Relaxed structures: amorphous Si61Al15Mg13B11 oxynitride with 61% N

A learned potential made each cell by melting and quenching, and DFT then relaxed it at 0 K.

A cell of the glass, with its volume free (Al6B5Mg6N35O22Si26), relaxed in r2SCAN+rVV10:
100
Lattice="10.487 0 0 0 10.487 0 0 0 10.487" pbc="T T T"
O 4.594 3.403 0.031
Al 4.028 8.188 0.079
B 7.707 4.485 0.317
O 6.09 10.163 0.319
N 1.845 3.364 0.455
N 6.396 5.21 0.473
N 2.33 7.467 0.651
O 10.295 1.475 0.759
B 3.064 6.253 0.848
Si 0.157 10.312 0.801
Si 3.366 2.903 0.942
N 9.117 9.616 0.978
N 8.171 3.304 1.076
O 5.277 7.616 1.219
N 4.114 1.358 1.289
O 7.921 7.203 1.434
Si 6.448 6.557 1.485
N 1.306 9.868 1.893
Mg 0.506 3.409 2.009
Si 1.51 8.188 1.997
Si 8.93 8.356 2.042
O 3.437 5.885 2.179
O 3.443 3.265 2.587
N 10.39 7.62 2.575
Al 7.519 2.676 2.91
Si 4.22 1.741 2.958
O 6.364 5.743 3.02
O 8.697 1.405 3.297
Mg 4.68 4.605 3.253
N 0.558 5.033 3.26
B 3.249 6.806 3.287
N 8.087 9.041 3.348
N 2.526 7.957 3.375
N 0.534 2.208 3.629
N 5.715 2.279 3.597
B 6.974 8.522 3.733
Si 10.213 6.442 3.801
Mg 1.839 9.926 3.816
N 3.138 1.126 4.143
B 9.734 1.879 4.106
O 8.622 6.422 4.206
N 7.909 3.798 4.317
Si 7.398 5.363 4.334
N 5.847 8.172 4.337
O 3.973 6.155 4.374
Si 1.891 2.225 4.575
Si 1.283 4.993 4.741
Mg 8.833 10.161 4.784
O 0.388 10.105 5.182
N 2.357 3.849 5.269
Si 5.144 6.881 5.27
Al 5.595 1.864 5.437
N 0.543 6.321 5.447
O 5.23 0.123 5.631
N 9.413 1.723 5.572
N 6.305 5.659 5.689
Si 5.874 9.151 5.843
Al 8.243 3.101 6.011
Mg 3.392 0.462 6.273
Si 0.217 0.841 6.251
N 1.668 1.722 6.303
N 4.688 8.032 6.414
N 7.48 9.304 6.366
N 4.255 2.484 6.736
N 6.821 2.158 6.829
Si 2.669 3.058 6.799
Si 0.625 6.813 7.133
N 8.444 4.493 7.217
Si 6.945 5.337 7.341
N 9.95 8.076 7.382
N 2.313 6.935 7.543
Si 8.161 8.201 7.534
O 10.036 0.335 7.645
N 2.755 9.672 7.635
Mg 7.913 0.595 7.699
Si 3.51 8.135 7.663
Si 5.544 2.666 7.891
O 7.292 6.86 7.86
O 2.234 3.768 8.237
N 5.757 4.39 8.346
N 0.34 5.613 8.367
Si 10.046 9.373 8.521
Si 9.504 4.602 8.581
Al 2.171 5.675 8.864
O 4.488 7.942 8.939
N 8.346 9.26 8.862
O 2.082 1.423 9.088
O 5.235 1.474 9.06
Si 2.244 10.277 9.096
N 10.123 3.078 9.225
Si 1.333 2.83 9.449
O 8.106 1.255 9.696
N 0.731 9.72 9.704
O 8.487 5.021 9.816
Si 5.087 4.825 9.914
N 3.602 5.683 10.112
O 3.565 10 10.159
Si 4.849 0.608 10.431
Si 9.107 2.295 10.438
Al 7.765 10.082 10.366

A cell of the glass, with its volume free (Al7B5Mg5N36O23Si27), relaxed in r2SCAN+rVV10:
103
Lattice="10.6219 0 0 0 10.6219 0 0 0 10.6219" pbc="T T T"
Al 8.144 3.23 0.108
N 4.508 4.412 0.052
O 8.707 1.617 0.316
O 7.681 7.614 0.319
Si 8.505 0.034 0.548
Al 1.127 6.358 0.532
N 6.424 3.301 0.601
N 8.954 4.769 0.946
N 1.927 10.244 0.94
B 5.62 4.492 0.953
N 3.955 8.429 1.052
O 7.01 10.3 1.065
N 1.914 4.905 1.244
N 0.756 2.384 1.293
N 9.766 9.908 1.345
Al 7.75 6.285 1.425
Al 0.542 0.601 1.612
Si 2.378 8.88 1.705
N 1.077 7.716 1.795
N 6.052 5.457 1.971
B 6.53 0.246 2.235
Si 1.525 3.548 2.245
Si 10.087 8.453 2.176
Si 4.628 8.954 2.621
O 5.262 10.433 2.568
Mg 6.821 3.026 2.7
N 9.141 6.859 2.706
Al 9.496 4.887 2.78
O 7.283 1.115 2.92
O 2.915 3.028 2.918
O 0.38 4.084 3.328
N 0.87 0.572 3.376
Si 5.331 6.147 3.389
N 5.643 7.829 3.389
N 2.969 9.106 3.352
N 9.977 8.958 3.799
O 5.439 2.551 3.908
N 8.321 4.048 3.943
Mg 1.933 7.115 3.906
O 3.684 5.99 4.007
Si 3.868 2.517 4.161
Si 2.238 10.546 4.185
Si 9.4 7.488 4.379
O 3.405 0.985 4.521
Si 10.43 10.443 4.485
Mg 10.055 2.696 4.585
N 5.841 5.311 4.832
Mg 7.006 1.26 5.012
Al 6.387 8.399 4.977
N 9.189 0.823 5.087
N 0.193 6.748 5.088
O 6.009 10.165 5.106
Si 7.349 4.52 5.253
Si 4.216 5.094 5.43
N 8.036 7.707 5.374
N 3.555 3.56 5.478
N 1.244 10.148 5.573
O 0.826 2.31 5.924
O 7.135 3.192 6.293
B 5.314 9.868 6.269
B 0.382 6.982 6.427
B 8.952 0.632 6.513
N 5.301 8.449 6.508
Si 1.061 0.813 6.693
Al 2.296 3.002 6.666
N 7.916 5.37 6.678
O 3.82 5.896 6.817
Si 8.169 7.004 6.912
O 7.68 0.683 6.986
O 4.921 0.223 7.139
O 9.779 7.42 7.332
N 10.103 0.427 7.381
N 1.396 7.016 7.447
N 2.465 1.355 7.529
O 1.844 4.382 7.548
Si 7.372 4.131 7.745
Si 2.506 5.793 7.826
Si 5.604 8.014 8.086
N 7.28 7.542 8.241
Si 3.841 0.754 8.319
O 5.9 4.02 8.446
Mg 6.58 0.476 8.544
Si 0.267 7.527 8.647
Si 10.076 10.432 8.928
O 4.335 7.465 8.998
N 8.378 4.118 9.086
N 4.972 1.645 9.229
N 0.542 9.088 9.19
N 3.285 9.995 9.259
N 5.901 9.246 9.392
O 2.481 5.807 9.54
N 8.485 9.989 9.531
N 0.593 0.883 9.723
O 0.126 3.735 9.677
Si 7.473 8.549 9.653
Si 5.356 3.157 9.773
O 2.481 3.015 9.933
Si 9.653 4.903 9.908
N 10.411 6.443 9.853
Si 1.72 10.183 9.91
Si 4.332 8.837 10.015
Si 0.951 2.482 10.252
Si 2.873 4.492 10.523

A cell of the glass, with its volume free (Al6B4Mg6N34O22Si26), relaxed in r2SCAN+rVV10:
98
Lattice="10.3916 0 0 0 10.3916 0 0 0 10.3916" pbc="T T T"
Si 0.739 0.182 0.024
N 2.42 10.335 0.066
Si 5.496 2.715 0.19
O 9.173 4.089 0.162
O 2.963 5.832 0.159
Si 5.924 7.993 0.252
O 7.037 2.734 0.653
O 5.773 9.4 1.148
Mg 3.312 4.031 1.215
N 0.662 6.76 1.208
N 1.36 3.174 1.263
O 4.523 2.301 1.532
Mg 10.383 4.723 1.486
Si 2.409 6.577 1.543
O 6.128 6.902 1.459
Al 2.502 9.766 1.744
N 8.373 9.809 1.777
N 0.7 0.374 1.926
O 2.989 8.063 1.874
O 9.198 2.223 2.076
Si 0.416 2.104 2.182
Al 7.495 2.37 2.358
O 8.58 7.064 2.463
Si 6.756 9.824 2.454
N 3.044 5.481 2.615
Si 10.193 6.965 2.773
Si 7.002 7.147 2.847
Si 9.8 9.893 2.765
N 6.361 1.002 2.922
Si 4.706 1.327 2.878
N 3.681 10.29 3.04
N 0.023 5.441 3.424
N 0.334 8.476 3.388
O 7.101 3.585 3.473
Mg 4.28 8.266 3.467
N 6.478 8.604 3.643
O 0.468 2.687 3.848
O 6.5 6.046 3.854
B 3.081 0.582 4.19
N 3.73 1.897 4.191
Si 3.362 5.495 4.242
N 9.77 0.117 4.364
Si 0.601 4.32 4.442
Si 6.41 4.581 4.493
N 4.703 4.409 4.731
N 3.474 7.027 4.935
Si 0.636 9.423 4.853
N 2.206 4.375 5.047
N 2.122 0.089 5.141
Al 9.993 1.691 5.174
Si 3.594 3.234 5.242
O 10.064 4.128 5.839
N 8.351 2.101 5.86
N 7.321 4.675 5.966
Mg 6.586 8.645 5.953
B 7.478 1.208 6.345
N 0.372 8.654 6.33
O 0.73 1.867 6.523
Si 8.556 3.676 6.535
O 5.702 6.668 6.46
Si 4.074 7.015 6.501
Si 2.21 1.19 6.573
B 9.529 8.323 6.729
N 3.268 2.568 6.779
N 6.635 0.356 6.905
Mg 1.416 3.862 7.057
N 8.293 8.031 7.118
Si 6.349 5.335 7.207
N 4.122 8.561 7.155
Mg 2.032 8.811 7.515
O 5.29 4.236 7.575
O 3.347 6.04 7.685
O 2.495 0.276 7.853
N 8.69 3.647 8.198
Al 4.2 3.239 8.426
O 7.072 5.983 8.497
B 4.657 8.627 8.452
Si 6.354 0.561 8.61
Si 8.098 7.226 8.649
O 5.095 9.876 8.922
N 0.917 4.274 8.96
Si 9.675 4.747 9.122
N 1.791 7.676 9.132
N 5.229 1.784 9.159
N 9.561 6.506 9.179
Si 3.167 6.742 9.206
Al 3.517 0.728 9.275
O 2.771 2.47 9.393
N 7.797 0.627 9.535
N 4.674 7.617 9.497
N 0.084 1.614 9.788
Al 8.683 2.388 9.753
N 7.431 8.282 9.836
Si 1.233 2.896 9.904
Si 0.362 7.529 9.973
O 4.708 4.038 10.143
N 10.09 9.187 10.114
Si 8.403 9.629 10.371

A cell of the glass, with its volume free (Al7B5Mg5N34O22Si25), relaxed in r2SCAN+rVV10:
98
Lattice="10.4796 0 0 0 10.4796 0 0 0 10.4796" pbc="T T T"
Mg 10.353 10.014 0.033
N 0.549 5.335 0.408
O 5.453 6.06 0.538
N 6.06 3.44 0.74
Si 6.96 5.013 0.692
N 0.356 2.738 0.846
N 9.013 8.443 0.933
N 8.433 1.868 1.02
Si 1.518 3.955 0.957
Mg 9.256 6.329 1.101
N 3.039 7.516 1.079
O 6.014 0.805 1.33
Mg 4.354 4.256 1.632
Si 6.884 2.191 1.666
Si 4.712 7.114 1.674
Si 9.911 1.832 1.948
O 7.644 5.565 2.008
N 10.411 0.076 2.096
B 2.212 7.935 2.299
N 5.249 8.612 2.284
Si 6.134 10.059 2.42
O 2.311 1.356 2.49
N 2.324 4.002 2.472
Si 9.171 9.243 2.506
O 7.715 9.95 2.736
N 2.537 9.255 2.836
N 1.343 6.973 2.914
Si 1.447 0.055 2.999
N 4.308 6.073 2.962
N 7.041 2.302 3.341
Si 2.803 2.639 3.34
Al 2.462 5.585 3.303
O 4.451 2.758 3.374
N 9.679 2.389 3.556
Si 4.154 9.235 3.553
N 5.149 0.161 3.738
N 9.573 8.353 3.859
B 8.338 2.625 4.019
Si 5.583 1.777 4.122
Si 0.053 6.99 4.079
O 9.938 5.419 4.216
O 1.129 0.428 4.538
Si 4.347 6.455 4.674
O 2.276 2.689 4.836
N 4.111 8.188 4.88
O 2.967 5.547 4.979
Al 0.433 2.387 5.074
O 8.213 3.111 5.294
O 5.794 2.028 5.695
N 5.521 5.938 5.732
O 7.521 7.815 5.745
N 0.291 6.908 5.813
Si 10.15 5.294 5.927
Al 9.197 8.467 5.925
Si 1.321 0.085 6.225
N 0.615 3.947 6.293
Mg 2.676 4.142 6.303
Si 7.188 2.547 6.443
B 1.133 7.927 6.412
N 0.471 9.148 6.372
Si 3.638 8.753 6.497
Si 6.333 7.233 6.635
N 0.405 1.411 6.667
N 3.008 10.377 6.729
O 2.428 7.682 6.783
O 8.086 1.341 7.035
O 9.016 5.483 7.021
Si 5.592 4.921 7.159
N 5.049 8.264 7.399
N 6.748 3.73 7.486
O 8.593 9.215 7.452
Si 0.664 2.763 7.617
N 4.043 4.709 7.84
Si 7.867 0.042 7.936
O 6.235 0.012 8.043
N 6.506 6.197 8.006
N 2.286 2.543 8.224
Al 7.896 5.015 8.217
Al 3.476 0.953 8.339
O 9.994 3.18 8.678
Si 5.425 9.29 8.765
Si 3.47 3.547 8.982
Mg 4.802 6.552 8.976
O 2.961 7.169 9.207
N 4.599 2.288 9.284
N 3.926 9.821 9.409
N 8.491 0.061 9.644
O 7.016 1.924 9.552
B 5.825 2.546 9.892
N 6.394 8.503 9.922
N 8.236 4.956 10.035
Si 2.866 8.643 10.007
O 1.38 9.126 10.083
B 8.031 1.324 10.232
Al 9.812 3.95 10.207
Si 7.862 9.018 10.336
N 2.941 4.371 10.435
Al 2.156 6.113 10.371

A cell of the glass, with its volume free (Al6B5Mg6N35O22Si26), relaxed in r2SCAN+rVV10:
100
Lattice="10.4755 0 0 0 10.4755 0 0 0 10.4755" pbc="T T T"
N 2.164 7.102 0.02
Si 7.57 4.83 0.073
Si 2.197 8.828 0.132
Si 5.936 2.605 0.177
N 4.474 1.717 0.332
Si 7.471 7.695 0.328
Al 10.105 9.644 0.316
Si 7.291 0.162 0.505
O 9.075 7.945 0.672
O 4.371 5.851 0.85
Mg 9.496 2.226 1.031
Si 2.78 6.064 1.214
N 8.79 0.031 1.336
O 1.959 4.688 1.302
N 1.143 9.196 1.442
N 7.094 5.002 1.729
N 6.32 7.615 1.686
N 6.044 10.434 1.669
Si 5.673 6.022 1.829
Si 4.973 1.262 1.899
N 5.908 2.695 2.044
B 0.739 4.506 2.045
Mg 10.265 7.561 2.151
N 0.306 3.181 2.334
N 0.182 5.71 2.585
Si 6.194 9.065 2.617
O 2.81 6.82 2.718
O 3.893 0.79 2.982
Si 6.395 3.997 2.992
Si 1.208 9.865 2.998
Si 8.789 10.219 2.997
O 1.378 0.942 3.211
N 5.178 5.266 3.351
O 10.165 9.384 3.442
O 8.858 1.238 3.643
Si 1.078 2.515 3.647
N 7.625 9.2 3.557
N 5.067 9.012 3.927
B 10.427 5.713 3.979
N 2.353 9.14 4.118
N 2.54 3.261 4.249
Si 2.299 7.351 4.191
Si 3.818 10.153 4.151
Mg 5.166 7.003 4.427
O 6.977 3.634 4.501
Al 3.729 4.701 4.487
N 0.665 6.943 4.636
O 9.699 4.874 4.746
B 9.308 1.506 4.912
N 0.088 2.127 5.12
Al 6.657 9.145 5.063
N 3.386 6.531 5.302
O 6.654 7.45 5.452
N 3.62 0.746 5.623
Si 3.254 2.531 5.661
N 4.575 3.646 5.831
O 8.537 1.067 5.975
Si 6.257 3.747 6.012
Si 10.388 7.592 6.005
N 6.289 0.1 6.068
Mg 2.107 9.89 6.224
B 7.184 1.148 6.256
Al 9.079 4.907 6.364
N 0.282 9.115 6.48
Si 0.461 2.427 6.76
O 6.845 2.407 6.841
O 2.086 2.749 6.816
N 9.253 6.699 6.756
Al 7.473 6.92 6.849
N 3.914 8.873 6.844
Si 4.732 10.437 6.848
Si 3.575 7.213 6.949
N 7.034 5.027 6.951
N 9.87 3.65 7.468
O 2.091 6.97 7.664
N 0.382 1.017 7.807
O 7.082 8.371 7.784
O 4.717 6.536 7.964
Si 10.435 9.823 7.959
N 5.008 0.399 8.399
Mg 7.813 2.806 8.62
Al 5.972 5.44 8.61
O 8.914 9.768 8.603
B 7.706 9.12 8.715
Mg 5.115 8.757 8.933
Si 10.257 4.249 9.085
O 0.252 5.811 9.085
Si 1.244 7.077 9.071
O 2.554 1.146 9.156
Si 1.07 1.615 9.295
N 0.771 8.839 9.273
O 0.987 3.22 9.487
Si 3.953 0.559 9.675
N 6.217 3.98 9.698
N 7.195 6.352 9.791
N 7.032 9.181 9.995
N 8.971 3.977 10.137
N 7.286 1.636 10.21
N 3.676 9.463 10.301
O 0.18 0.9 10.423

A cell of the glass, with its volume free (Al6B4Mg6N34O22Si26), relaxed in r2SCAN+rVV10:
98
Lattice="10.3214 0 0 0 10.3214 0 0 0 10.3214" pbc="T T T"
O 6.18 0.392 0.014
N 9.412 5.467 0.095
Si 7.68 5.559 0.064
N 9.399 0.213 0.24
O 5.113 3.496 0.278
N 7.627 8.198 0.541
N 9.945 2.78 0.63
N 1.863 6.182 0.584
Al 1.372 2.144 0.803
Si 9.235 8.9 0.809
Si 8.961 1.587 1.342
Si 4.102 2.977 1.333
N 2.511 3.551 1.38
O 6.897 5.518 1.42
N 4.048 1.273 1.503
O 7.414 2.134 1.553
Al 6.124 0.806 1.719
Si 2.279 5.171 1.899
N 1.598 0.616 2.001
Si 6.719 8.576 1.951
O 5.168 8.967 2.008
Mg 7.156 3.905 2.348
O 7.448 10 2.314
B 2.921 0.935 2.453
O 3.72 5.711 2.495
N 9.795 8.774 2.529
N 9.468 1.247 2.956
O 4.944 3.511 3.03
Si 0.334 10.28 3.044
O 7.293 7.601 3.135
O 1.275 5.248 3.186
O 5.895 0.963 3.621
N 8.79 3.997 3.612
Si 4.388 4.986 3.764
Si 8.721 8.047 3.778
Mg 4.564 9.652 3.781
N 3.223 1.089 3.882
Mg 7.784 0.607 4.178
Al 4.726 2.08 4.216
Si 9.523 2.536 4.191
N 0.957 2.808 4.343
Si 1.523 4.381 4.557
N 5.624 5.749 4.615
N 9.239 6.655 4.641
N 0.849 10.264 4.7
Si 1.811 1.418 4.831
Si 8.583 5.059 4.847
N 4.225 7.953 4.751
N 3.217 4.489 4.935
B 5.341 7.131 5.046
O 8.299 9.143 4.978
O 1.506 7.385 5.138
N 8.707 1.9 5.49
Si 0.199 6.673 5.756
Si 2.94 7.754 5.81
N 0.67 5.045 5.943
N 4.667 2.455 5.964
N 7.749 4.716 6.26
Si 6.317 5.573 6.261
N 6.221 7.351 6.262
Si 3.864 3.859 6.441
Al 7.24 8.955 6.411
Si 1.196 10.071 6.423
N 1.854 1.305 6.542
O 2.572 9.186 6.52
N 5.692 10.031 6.586
Si 5.405 1.343 7.082
Al 8.37 2.684 7.089
N 3.561 7.055 7.229
O 10.052 7.28 7.181
N 5.012 4.924 7.302
Al 4.881 8.461 7.264
N 2.537 3.629 7.567
Si 0.985 4.453 7.555
N 6.678 2.132 7.797
N 0.247 9.808 7.822
B 4.098 5.948 7.899
Si 2.481 1.912 7.985
N 9.909 3.834 8.141
Si 9.662 8.453 8.24
N 7.974 8.827 8.16
O 4.04 1.283 8.263
O 9.081 1.546 8.404
O 1.339 5.807 8.715
Mg 5.947 3.617 8.916
Mg 7.458 0.649 8.982
Si 0 0.748 9.046
O 5.369 8.484 8.99
O 6.983 6.382 9.132
O 3.739 5.722 9.239
N 1.548 1.47 9.349
Si 6.919 8.028 9.301
B 2.48 5.887 9.634
Si 9.384 3.833 9.745
O 7.709 3.983 9.715
N 10.156 8.038 9.87
Mg 4.362 0.165 9.986
Si 0.356 6.457 10.117
